Relaxed structures from a DFT study of Al substituting for Co at the Σ3 (112)[1-10] symmetric tilt grain boundary in fluorite CoSi2

They can include metastable forms and reference structures, such as a clean host or a free molecule. Learned potentials proposed many of the starting structures, and made any amorphous part.

A periodic cell (AlCo65Si132), relaxed in r2SCAN with the first 27 atoms held:
198
Lattice="11.276 0 0 0 9.2068 0 0 0 24.1439" pbc="T T T"
Si 0.94 2.665 0.966
Si 4.698 2.665 0.966
Si 8.457 2.665 0.966
Co 0.94 4.941 1.145
Co 4.698 4.941 1.145
Co 8.457 4.941 1.145
Si 0.94 7.253 1.174
Si 4.698 7.253 1.174
Si 8.457 7.253 1.174
Si 0.94 2.049 22.768
Si 4.698 2.049 22.768
Si 8.457 2.049 22.768
Si 0.94 6.707 22.861
Si 4.698 6.707 22.861
Si 8.457 6.707 22.861
Co 0.94 4.336 22.952
Co 4.698 4.336 22.952
Co 8.457 4.336 22.952
Si 2.819 5.311 23.992
Si 6.578 5.311 23.992
Si 10.336 5.311 23.992
Co 2.819 7.699 24.004
Co 6.578 7.699 24.004
Co 10.336 7.699 24.004
Si 2.819 0.884 24.141
Si 6.578 0.884 24.141
Si 10.336 0.884 24.141
Co 2.817 1.858 2
Co 6.577 1.857 1.999
Co 10.337 1.859 1.999
Si 2.818 8.731 2.088
Si 6.576 8.73 2.086
Si 10.335 8.731 2.087
Si 2.819 4.186 2.204
Si 6.578 4.185 2.202
Si 10.337 4.186 2.204
Si 4.695 1.148 3.189
Si 8.458 1.149 3.189
Si 0.938 1.151 3.196
Co 0.938 8.072 3.243
Co 4.697 8.069 3.24
Co 8.455 8.07 3.239
Si 0.938 5.739 3.259
Si 4.696 5.736 3.259
Si 8.456 5.736 3.259
Si 2.815 2.655 4.243
Si 6.576 2.651 4.243
Si 10.338 2.655 4.244
Co 2.817 4.97 4.335
Co 6.576 4.966 4.332
Co 10.336 4.97 4.335
Si 2.818 7.281 4.339
Si 6.576 7.279 4.34
Si 10.333 7.281 4.339
Co 4.692 1.921 5.343
Co 8.461 1.921 5.343
Co 0.939 1.929 5.354
Si 0.938 4.228 5.417
Si 4.697 4.222 5.406
Si 8.457 4.222 5.407
Si 0.937 8.833 5.404
Si 4.7 8.825 5.398
Si 8.451 8.825 5.398
Si 2.815 1.17 6.45
Si 6.576 1.155 6.419
Si 10.337 1.17 6.449
Si 2.816 5.768 6.488
Si 6.574 5.764 6.483
Si 10.331 5.768 6.488
Co 2.823 8.073 6.501
Co 6.575 8.06 6.506
Co 10.326 8.073 6.501
Si 0.935 2.713 7.53
Si 4.683 2.717 7.508
Si 8.463 2.717 7.508
Co 0.936 5.022 7.589
Co 4.699 5.022 7.577
Co 8.449 5.023 7.578
Si 0.936 7.317 7.556
Si 4.693 7.315 7.598
Si 8.456 7.316 7.599
Co 6.573 1.946 8.569
Co 2.809 1.957 8.631
Co 10.337 1.957 8.63
Si 6.574 4.234 8.643
Si 2.82 4.256 8.648
Si 10.327 4.256 8.648
Si 6.572 8.842 8.63
Si 2.82 8.858 8.627
Si 10.325 8.859 8.627
Si 4.699 1.179 9.597
Si 8.447 1.18 9.598
Si 0.935 1.224 9.72
Si 4.72 5.731 9.72
Si 8.424 5.732 9.721
Si 0.934 5.758 9.72
Co 0.933 8.106 9.758
Co 4.699 8.121 9.837
Co 8.443 8.122 9.837
Si 6.573 2.553 10.745
Si 6.571 7.216 10.696
Si 2.791 7.288 10.713
Si 10.351 7.287 10.713
Si 2.847 2.616 10.794
Si 10.298 2.615 10.794
Co 6.571 4.919 10.865
Co 2.886 4.986 10.858
Co 10.256 4.984 10.858
Si 0.933 4.223 11.7
Si 0.94 8.893 11.796
Co 4.752 1.475 11.888
Co 8.392 1.477 11.889
Si 4.713 3.894 11.918
Si 8.431 3.894 11.92
Co 0.934 1.961 12.039
Si 4.705 8.329 12.073
Si 8.439 8.329 12.074
Si 2.982 6.366 12.933
Si 10.159 6.372 12.933
Si 6.57 6.518 13.016
Si 2.954 1.894 13.222
Si 10.19 1.898 13.223
Si 6.572 1.954 13.237
Co 2.716 4.125 13.155
Co 10.428 4.132 13.159
Co 6.571 4.265 13.216
Al 0.933 7.393 13.863
Si 0.934 0.692 14.096
Co 4.696 7.3 14.067
Co 8.442 7.301 14.067
Si 4.737 0.433 14.164
Si 8.407 0.434 14.164
Si 0.937 4.829 14.311
Si 4.668 4.959 14.271
Si 8.475 4.961 14.271
Co 2.818 1.084 15.291
Co 6.572 1.126 15.315
Co 10.326 1.085 15.29
Si 2.827 3.416 15.337
Si 10.318 3.417 15.337
Si 6.572 3.457 15.333
Si 2.941 8.049 15.34
Si 6.571 8.029 15.27
Si 10.203 8.049 15.337
Si 4.72 6.512 16.339
Si 8.426 6.513 16.338
Si 0.934 1.901 16.431
Si 4.695 1.904 16.426
Si 8.45 1.905 16.426
Co 0.936 4.214 16.423
Co 4.68 4.212 16.399
Co 8.465 4.213 16.4
Si 0.935 6.506 16.383
Co 2.812 7.266 17.424
Co 6.573 7.285 17.431
Co 10.334 7.266 17.424
Si 2.82 0.383 17.49
Si 6.575 0.387 17.49
Si 10.33 0.382 17.49
Si 2.822 4.962 17.515
Si 6.572 4.972 17.486
Si 10.324 4.962 17.514
Si 0.935 8.061 18.528
Si 4.693 8.056 18.517
Si 8.453 8.057 18.517
Co 0.937 1.152 18.584
Co 4.691 1.153 18.591
Co 8.458 1.154 18.591
Si 0.938 3.455 18.594
Si 4.697 3.457 18.577
Si 8.454 3.458 18.577
Si 2.82 6.516 19.611
Si 6.577 6.52 19.605
Si 10.334 6.516 19.611
Si 2.815 1.924 19.685
Si 6.574 1.924 19.678
Si 10.333 1.924 19.685
Co 2.819 4.21 19.683
Co 6.575 4.217 19.671
Co 10.333 4.211 19.682
Si 0.94 0.407 20.734
Si 4.7 0.409 20.734
Si 8.457 0.408 20.734
Si 0.938 5.009 20.741
Si 4.697 5.011 20.737
Si 8.453 5.011 20.736
Co 0.94 7.303 20.686
Co 4.697 7.306 20.685
Co 8.458 7.305 20.684
Si 2.819 8.086 21.715
Si 6.578 8.086 21.714
Si 10.337 8.086 21.715
Si 2.821 3.558 21.843
Si 6.578 3.559 21.837
Si 10.336 3.558 21.843
Co 2.819 1.159 21.915
Co 6.578 1.161 21.914
Co 10.337 1.159 21.915

A periodic cell (AlCo65Si132), relaxed in r2SCAN with the first 27 atoms held:
198
Lattice="11.276 0 0 0 9.2068 0 0 0 24.1439" pbc="T T T"
Si 0.94 2.665 0.966
Si 4.698 2.665 0.966
Si 8.457 2.665 0.966
Co 0.94 4.941 1.145
Co 4.698 4.941 1.145
Co 8.457 4.941 1.145
Si 0.94 7.253 1.174
Si 4.698 7.253 1.174
Si 8.457 7.253 1.174
Si 0.94 2.049 22.768
Si 4.698 2.049 22.768
Si 8.457 2.049 22.768
Si 0.94 6.707 22.861
Si 4.698 6.707 22.861
Si 8.457 6.707 22.861
Co 0.94 4.336 22.952
Co 4.698 4.336 22.952
Co 8.457 4.336 22.952
Si 2.819 5.311 23.992
Si 6.578 5.311 23.992
Si 10.336 5.311 23.992
Co 2.819 7.699 24.004
Co 6.578 7.699 24.004
Co 10.336 7.699 24.004
Si 2.819 0.884 24.141
Si 6.578 0.884 24.141
Si 10.336 0.884 24.141
Co 2.819 1.85 2.001
Co 6.578 1.851 2.002
Co 10.336 1.851 2.002
Si 2.818 8.721 2.087
Si 6.578 8.721 2.088
Si 10.334 8.721 2.088
Si 2.819 4.179 2.198
Si 6.579 4.174 2.202
Si 10.335 4.174 2.201
Si 0.934 1.128 3.181
Si 4.702 1.128 3.181
Si 8.456 1.128 3.192
Co 0.937 8.051 3.243
Co 4.699 8.051 3.243
Co 8.456 8.053 3.242
Si 0.937 5.717 3.257
Si 4.7 5.717 3.257
Si 8.456 5.714 3.261
Si 2.818 2.635 4.227
Si 6.586 2.623 4.248
Si 10.326 2.623 4.248
Co 2.818 4.942 4.34
Co 6.58 4.939 4.336
Co 10.333 4.939 4.336
Si 6.582 7.244 4.333
Si 10.329 7.244 4.333
Si 2.818 7.25 4.332
Co 0.934 1.878 5.35
Co 4.703 1.879 5.351
Co 8.456 1.873 5.361
Si 0.933 4.191 5.39
Si 4.705 4.192 5.391
Si 8.457 4.171 5.414
Si 0.918 8.764 5.403
Si 4.717 8.764 5.402
Si 8.455 8.771 5.409
Si 2.818 1.064 6.285
Si 6.595 1.089 6.449
Si 10.317 1.089 6.449
Si 2.815 5.714 6.485
Si 6.586 5.698 6.501
Si 10.321 5.698 6.501
Co 2.817 8.019 6.512
Co 6.579 8.002 6.507
Co 10.331 8.002 6.507
Si 0.795 2.679 7.465
Si 4.835 2.679 7.466
Si 8.453 2.619 7.556
Co 0.928 4.933 7.595
Co 4.704 4.933 7.596
Co 8.454 4.927 7.599
Si 0.917 7.222 7.575
Si 4.716 7.222 7.575
Si 8.454 7.223 7.59
Al 2.814 1.851 8.642
Co 6.564 1.843 8.657
Co 10.343 1.844 8.656
Si 6.595 4.161 8.686
Si 10.312 4.161 8.687
Si 2.816 4.329 8.659
Si 2.815 8.583 8.681
Si 6.584 8.734 8.653
Si 10.323 8.735 8.653
Si 8.454 1.069 9.712
Si 0.805 0.993 9.844
Si 4.825 0.993 9.843
Si 0.909 5.613 9.777
Si 4.72 5.614 9.778
Si 8.453 5.623 9.761
Co 0.937 7.953 9.81
Co 4.692 7.953 9.81
Co 8.453 7.989 9.809
Si 6.585 7.148 10.709
Si 10.32 7.148 10.709
Si 6.601 2.504 10.835
Si 10.303 2.504 10.835
Si 2.814 7.127 10.752
Co 2.813 4.845 10.863
Co 6.59 4.862 10.889
Co 10.313 4.862 10.889
Si 2.812 2.531 11.029
Si 0.894 3.963 11.924
Si 4.734 3.964 11.922
Co 0.921 1.569 12.035
Co 4.703 1.57 12.033
Co 8.451 1.555 11.994
Si 8.453 3.927 11.961
Si 0.926 8.378 12.048
Si 4.702 8.377 12.049
Si 8.454 8.386 12.043
Si 2.813 6.532 13.084
Si 6.575 6.586 13.056
Si 10.327 6.587 13.056
Co 2.816 4.226 13.202
Si 6.587 1.996 13.3
Si 10.313 1.997 13.301
Co 6.573 4.316 13.257
Co 10.333 4.317 13.258
Si 2.811 1.923 13.361
Co 0.938 7.377 14.075
Co 4.69 7.377 14.075
Co 8.452 7.399 14.072
Si 0.923 0.491 14.207
Si 4.703 0.492 14.207
Si 8.451 0.512 14.184
Si 0.951 5.049 14.293
Si 4.679 5.05 14.293
Si 8.452 5.072 14.305
Si 2.814 8.081 15.278
Si 6.572 8.099 15.272
Si 10.332 8.099 15.273
Co 2.813 1.146 15.387
Co 6.574 1.177 15.354
Co 10.328 1.177 15.354
Si 2.815 3.498 15.361
Si 6.574 3.517 15.367
Si 10.331 3.517 15.368
Si 0.935 6.597 16.332
Si 4.695 6.598 16.332
Si 8.453 6.609 16.331
Si 8.452 1.982 16.446
Co 0.942 4.283 16.43
Co 4.688 4.283 16.43
Co 8.453 4.294 16.438
Si 0.932 1.971 16.452
Si 4.695 1.971 16.453
Co 2.815 7.33 17.436
Co 6.573 7.34 17.43
Co 10.333 7.34 17.43
Si 2.816 0.426 17.535
Si 6.575 0.436 17.514
Si 10.333 0.436 17.514
Si 2.815 5.034 17.512
Si 6.568 5.039 17.508
Si 10.338 5.039 17.508
Si 0.935 8.103 18.526
Si 4.695 8.102 18.526
Si 8.453 8.106 18.524
Co 0.933 1.199 18.615
Co 4.697 1.198 18.615
Co 8.454 1.201 18.608
Si 0.938 3.5 18.592
Si 4.696 3.5 18.592
Si 8.455 3.503 18.593
Si 2.818 6.556 19.611
Si 6.577 6.56 19.607
Si 10.336 6.56 19.607
Si 2.816 1.963 19.697
Si 6.576 1.964 19.695
Si 10.331 1.964 19.695
Co 2.817 4.252 19.684
Co 6.574 4.255 19.682
Co 10.335 4.255 19.683
Si 0.939 0.428 20.742
Si 4.7 0.428 20.742
Si 8.457 0.43 20.738
Si 0.938 5.038 20.745
Si 4.696 5.038 20.745
Si 8.455 5.039 20.744
Co 0.939 7.329 20.692
Co 4.699 7.329 20.691
Co 8.457 7.33 20.69
Si 2.82 8.101 21.721
Si 6.578 8.102 21.721
Si 10.336 8.102 21.721
Si 2.819 3.572 21.841
Si 6.578 3.573 21.84
Si 10.337 3.573 21.84
Co 2.819 1.172 21.917
Co 6.579 1.174 21.916
Co 10.336 1.173 21.916

A slab (AlCo65Si132), relaxed in r2SCAN with the first 27 atoms held:
198
Lattice="11.276 0 0 0 9.2068 0 0 0 36.63" pbc="T T F"
Si 0.942 2.056 15.955
Si 4.701 2.056 15.955
Si 8.459 2.056 15.955
Co 0.942 4.343 16.138
Co 4.701 4.343 16.138
Co 8.459 4.343 16.138
Si 0.942 6.712 16.061
Si 4.701 6.712 16.061
Si 8.459 6.712 16.061
Si 2.821 5.323 17.182
Si 6.58 5.323 17.182
Si 10.339 5.323 17.182
Co 2.821 7.716 17.198
Co 6.58 7.716 17.198
Co 10.339 7.716 17.198
Si 2.821 0.9 17.333
Si 6.58 0.9 17.333
Si 10.339 0.9 17.333
Si 0.942 2.677 18.299
Si 4.701 2.677 18.299
Si 8.459 2.677 18.299
Co 0.942 4.953 18.475
Co 4.701 4.953 18.475
Co 8.459 4.953 18.475
Si 0.942 7.269 18.515
Si 4.701 7.269 18.515
Si 8.459 7.269 18.515
Co 6.555 4.167 6.496
Si 2.885 6.499 6.533
Co 10.43 4.052 6.557
Si 10.321 6.327 6.555
Si 6.63 6.404 6.555
Al 0.98 2.5 6.987
Co 0.968 7.166 7.345
Si 0.955 0.13 7.4
Si 8.474 4.912 7.437
Si 0.979 4.963 7.442
Si 4.713 4.994 7.447
Co 4.729 7.285 7.407
Co 8.496 7.257 7.428
Si 8.462 0.333 7.509
Si 4.71 0.352 7.501
Co 2.74 1.234 8.365
Co 10.422 1.219 8.365
Co 6.583 1.201 8.45
Si 2.855 3.491 8.546
Si 2.841 8.102 8.482
Si 6.604 8.096 8.477
Si 10.361 8.082 8.462
Si 6.592 3.453 8.59
Si 10.286 3.479 8.665
Si 4.677 1.931 9.562
Si 8.481 1.928 9.568
Co 0.961 4.244 9.618
Co 4.68 4.247 9.602
Si 0.949 6.545 9.574
Si 8.459 6.535 9.59
Si 4.712 6.55 9.578
Si 0.944 1.941 9.672
Co 8.443 4.248 9.668
Si 2.817 0.444 10.615
Si 6.581 0.439 10.631
Si 10.349 0.438 10.61
Co 2.823 7.342 10.635
Co 6.58 7.331 10.646
Co 10.354 7.34 10.628
Si 2.824 5.033 10.698
Si 6.558 5.023 10.684
Si 10.35 5.034 10.694
Co 4.691 1.185 11.74
Co 8.473 1.179 11.743
Si 0.949 8.095 11.733
Si 4.702 8.101 11.723
Si 8.465 8.095 11.715
Co 0.942 1.175 11.774
Si 0.945 3.49 11.789
Si 4.697 3.483 11.771
Si 8.455 3.475 11.806
Si 6.579 1.942 12.841
Si 2.821 6.56 12.811
Si 6.579 6.552 12.817
Si 10.338 6.558 12.81
Si 2.823 1.947 12.861
Si 10.339 1.944 12.861
Co 2.824 4.248 12.864
Co 6.571 4.245 12.866
Co 10.342 4.247 12.864
Si 0.941 0.432 13.92
Si 4.7 0.439 13.901
Si 8.46 0.436 13.902
Si 0.945 5.038 13.93
Si 4.697 5.039 13.929
Si 8.458 5.036 13.926
Co 0.941 7.326 13.895
Co 4.702 7.333 13.89
Co 8.46 7.329 13.887
Si 2.822 8.108 14.909
Si 6.582 8.111 14.908
Si 10.338 8.107 14.909
Si 2.822 3.575 15.027
Si 6.579 3.575 15.026
Si 10.338 3.575 15.027
Co 2.822 1.18 15.098
Co 6.581 1.185 15.087
Co 10.337 1.18 15.098
Co 2.821 1.869 19.336
Co 6.58 1.869 19.336
Co 10.338 1.869 19.336
Si 2.821 8.741 19.431
Si 6.58 8.741 19.431
Si 10.339 8.741 19.431
Si 2.821 4.193 19.541
Si 6.58 4.192 19.542
Si 10.338 4.192 19.541
Si 0.942 1.147 20.528
Si 4.7 1.147 20.528
Si 8.459 1.147 20.528
Si 0.942 5.734 20.593
Si 4.701 5.734 20.593
Si 8.459 5.734 20.593
Co 0.942 8.07 20.587
Co 4.7 8.07 20.587
Co 8.459 8.07 20.586
Si 2.822 2.645 21.592
Si 6.581 2.645 21.592
Si 10.339 2.645 21.592
Co 2.821 4.964 21.675
Co 6.579 4.964 21.675
Co 10.338 4.964 21.675
Si 2.821 7.269 21.681
Si 6.579 7.269 21.681
Si 10.338 7.269 21.681
Co 0.942 1.901 22.687
Co 4.701 1.901 22.687
Co 8.46 1.9 22.687
Si 0.941 4.194 22.744
Si 4.699 4.194 22.744
Si 8.458 4.193 22.744
Si 0.942 8.809 22.756
Si 4.701 8.809 22.756
Si 8.46 8.809 22.756
Si 2.82 1.143 23.799
Si 6.579 1.143 23.799
Si 10.338 1.143 23.799
Si 2.823 5.733 23.841
Si 6.582 5.733 23.842
Si 10.341 5.733 23.841
Co 2.821 8.044 23.846
Co 6.58 8.044 23.846
Co 10.338 8.044 23.846
Si 0.944 2.656 24.878
Si 4.702 2.656 24.878
Si 8.461 2.656 24.878
Co 0.944 4.951 24.91
Co 4.703 4.951 24.911
Co 8.462 4.951 24.91
Si 0.941 7.253 24.913
Si 4.7 7.253 24.913
Si 8.459 7.253 24.913
Co 2.823 1.887 25.983
Co 6.581 1.887 25.983
Co 10.34 1.887 25.983
Si 2.823 4.197 26.006
Si 6.582 4.197 26.006
Si 10.34 4.197 26.006
Si 2.821 8.79 26.012
Si 6.58 8.79 26.011
Si 10.339 8.79 26.011
Si 0.943 1.138 27.055
Si 4.701 1.138 27.055
Si 8.46 1.138 27.055
Si 0.946 5.714 27.058
Si 4.704 5.714 27.058
Si 8.463 5.714 27.058
Co 0.94 8.016 27.099
Co 4.699 8.016 27.099
Co 8.457 8.016 27.098
Si 2.825 2.679 28.141
Si 6.584 2.679 28.141
Si 10.342 2.679 28.141
Co 2.825 4.986 28.183
Co 6.584 4.986 28.183
Co 10.342 4.986 28.183
Si 2.819 7.227 28.188
Si 6.578 7.227 28.188
Si 10.336 7.227 28.188
Si 0.945 4.137 29.139
Si 4.704 4.137 29.139
Si 8.463 4.137 29.139
Si 0.949 8.85 29.145
Si 4.708 8.85 29.145
Si 8.466 8.849 29.145
Co 0.947 1.87 29.246
Co 4.705 1.87 29.245
Co 8.464 1.869 29.246
Si 2.827 1.105 30.135
Si 6.585 1.105 30.135
Si 10.344 1.105 30.135

A slab (AlCo65Si132), relaxed in r2SCAN with the first 27 atoms held:
198
Lattice="11.276 0 0 0 9.2068 0 0 0 36.63" pbc="T T F"
Si 0.942 2.056 15.955
Si 4.701 2.056 15.955
Si 8.459 2.056 15.955
Co 0.942 4.343 16.138
Co 4.701 4.343 16.138
Co 8.459 4.343 16.138
Si 0.942 6.712 16.061
Si 4.701 6.712 16.061
Si 8.459 6.712 16.061
Si 2.821 5.323 17.182
Si 6.58 5.323 17.182
Si 10.339 5.323 17.182
Co 2.821 7.716 17.198
Co 6.58 7.716 17.198
Co 10.339 7.716 17.198
Si 2.821 0.9 17.333
Si 6.58 0.9 17.333
Si 10.339 0.9 17.333
Si 0.942 2.677 18.299
Si 4.701 2.677 18.299
Si 8.459 2.677 18.299
Co 0.942 4.953 18.475
Co 4.701 4.953 18.475
Co 8.459 4.953 18.475
Si 0.942 7.269 18.515
Si 4.701 7.269 18.515
Si 8.459 7.269 18.515
Co 6.575 4.181 6.505
Co 10.358 4.18 6.506
Si 6.606 6.409 6.557
Si 10.325 6.408 6.557
Si 2.827 6.5 6.562
Si 0.953 4.983 7.446
Si 4.705 4.985 7.447
Co 0.946 7.268 7.403
Co 4.708 7.268 7.403
Co 8.465 7.284 7.433
Si 4.697 0.35 7.507
Si 0.953 0.35 7.506
Si 8.462 0.36 7.518
Si 8.466 4.972 7.453
Co 2.826 1.2 8.481
Co 6.578 1.204 8.458
Co 10.35 1.203 8.457
Si 2.821 3.446 8.485
Si 2.827 8.108 8.497
Si 6.579 8.106 8.479
Si 10.351 8.106 8.478
Si 6.592 3.451 8.587
Si 10.328 3.451 8.588
Si 0.951 1.938 9.601
Si 4.701 1.937 9.601
Si 8.464 1.942 9.595
Co 0.967 4.24 9.599
Co 4.679 4.24 9.597
Co 8.461 4.25 9.646
Si 0.945 6.541 9.575
Si 4.703 6.542 9.575
Si 8.461 6.54 9.588
Si 6.582 0.436 10.638
Si 10.342 0.436 10.638
Co 6.577 7.327 10.641
Co 10.347 7.328 10.64
Si 2.824 0.435 10.653
Si 2.825 5.018 10.675
Si 6.563 5.02 10.672
Si 10.361 5.021 10.671
Co 2.824 7.324 10.652
Si 0.946 8.102 11.724
Si 4.702 8.102 11.724
Si 8.462 8.099 11.716
Co 0.942 1.181 11.772
Co 4.707 1.181 11.772
Co 8.462 1.181 11.767
Si 0.945 3.479 11.772
Si 4.698 3.479 11.771
Si 8.459 3.474 11.794
Si 2.821 6.549 12.818
Si 6.58 6.551 12.813
Si 10.337 6.552 12.812
Si 2.824 1.945 12.86
Si 6.582 1.945 12.861
Si 10.341 1.946 12.861
Co 2.822 4.245 12.859
Co 6.576 4.246 12.857
Co 10.343 4.247 12.856
Si 0.941 0.433 13.917
Si 4.701 0.433 13.917
Si 8.459 0.432 13.914
Si 0.945 5.034 13.924
Si 4.7 5.035 13.924
Si 8.46 5.034 13.923
Co 0.941 7.327 13.89
Co 4.702 7.328 13.89
Co 8.459 7.327 13.888
Si 2.822 8.108 14.909
Si 6.582 8.108 14.909
Si 10.338 8.107 14.909
Si 2.821 3.574 15.024
Si 6.579 3.575 15.023
Si 10.338 3.575 15.023
Co 2.821 1.181 15.098
Co 6.581 1.181 15.098
Co 10.338 1.181 15.098
Co 2.821 1.868 19.333
Co 6.582 1.869 19.336
Co 10.337 1.869 19.335
Si 2.82 8.742 19.432
Si 6.58 8.741 19.431
Si 10.337 8.741 19.431
Si 2.821 4.192 19.541
Si 6.58 4.192 19.543
Si 10.338 4.192 19.543
Si 0.941 1.146 20.525
Si 4.701 1.146 20.524
Si 8.459 1.146 20.532
Si 0.943 5.731 20.597
Si 4.698 5.731 20.596
Si 8.459 5.732 20.596
Co 0.941 8.068 20.584
Co 4.699 8.068 20.584
Co 8.458 8.069 20.587
Si 2.821 2.642 21.589
Si 6.582 2.643 21.592
Si 10.337 2.643 21.592
Co 2.82 4.956 21.68
Co 6.576 4.96 21.678
Co 10.339 4.961 21.679
Si 2.821 7.264 21.678
Si 6.578 7.266 21.68
Si 10.339 7.266 21.68
Co 0.939 1.897 22.68
Co 4.702 1.897 22.68
Co 8.459 1.896 22.695
Si 8.457 4.188 22.742
Si 0.94 4.194 22.758
Si 4.699 4.194 22.759
Si 0.943 8.806 22.755
Si 4.699 8.806 22.754
Si 8.459 8.806 22.758
Si 2.819 1.137 23.785
Si 6.576 1.144 23.808
Si 10.339 1.145 23.808
Si 2.823 5.728 23.841
Si 6.574 5.729 23.846
Si 10.347 5.73 23.846
Co 2.821 8.032 23.844
Co 6.574 8.042 23.844
Co 10.342 8.042 23.845
Si 0.939 2.653 24.864
Si 4.706 2.653 24.865
Si 8.46 2.651 24.889
Co 8.461 4.946 24.899
Co 0.95 4.955 24.934
Co 4.696 4.955 24.935
Si 8.458 7.25 24.9
Si 0.94 7.258 24.923
Si 4.699 7.258 24.924
Co 2.822 1.874 25.956
Co 6.573 1.891 26.002
Co 10.348 1.891 26.002
Si 2.822 4.209 26.018
Si 6.587 4.2 26.012
Si 10.334 4.201 26.012
Si 2.821 8.786 25.996
Si 6.576 8.792 26.001
Si 10.341 8.793 26.001
Si 8.461 5.72 27.036
Si 0.941 1.14 27.068
Si 4.703 1.141 27.067
Si 8.46 1.139 27.057
Si 0.946 5.719 27.075
Si 4.7 5.719 27.076
Co 0.94 8.024 27.127
Co 4.698 8.025 27.128
Co 8.457 8.025 27.075
Si 2.824 2.627 28.005
Si 2.818 7.219 28.117
Si 6.578 2.67 28.158
Si 10.347 2.67 28.158
Co 6.609 4.995 28.191
Co 10.315 4.995 28.191
Si 6.596 7.233 28.172
Si 10.316 7.233 28.175
Co 2.823 4.959 28.274
Si 8.461 4.127 29.134
Si 8.467 8.84 29.139
Si 0.845 4.212 29.153
Si 4.801 4.213 29.154
Si 0.869 8.876 29.175
Si 4.786 8.879 29.175
Co 1.014 1.933 29.294
Co 4.638 1.934 29.293
Co 8.464 1.856 29.259
Si 2.827 0.783 30.195
Si 6.569 1.117 30.163
Si 10.36 1.114 30.161
Al 2.825 3.328 30.394
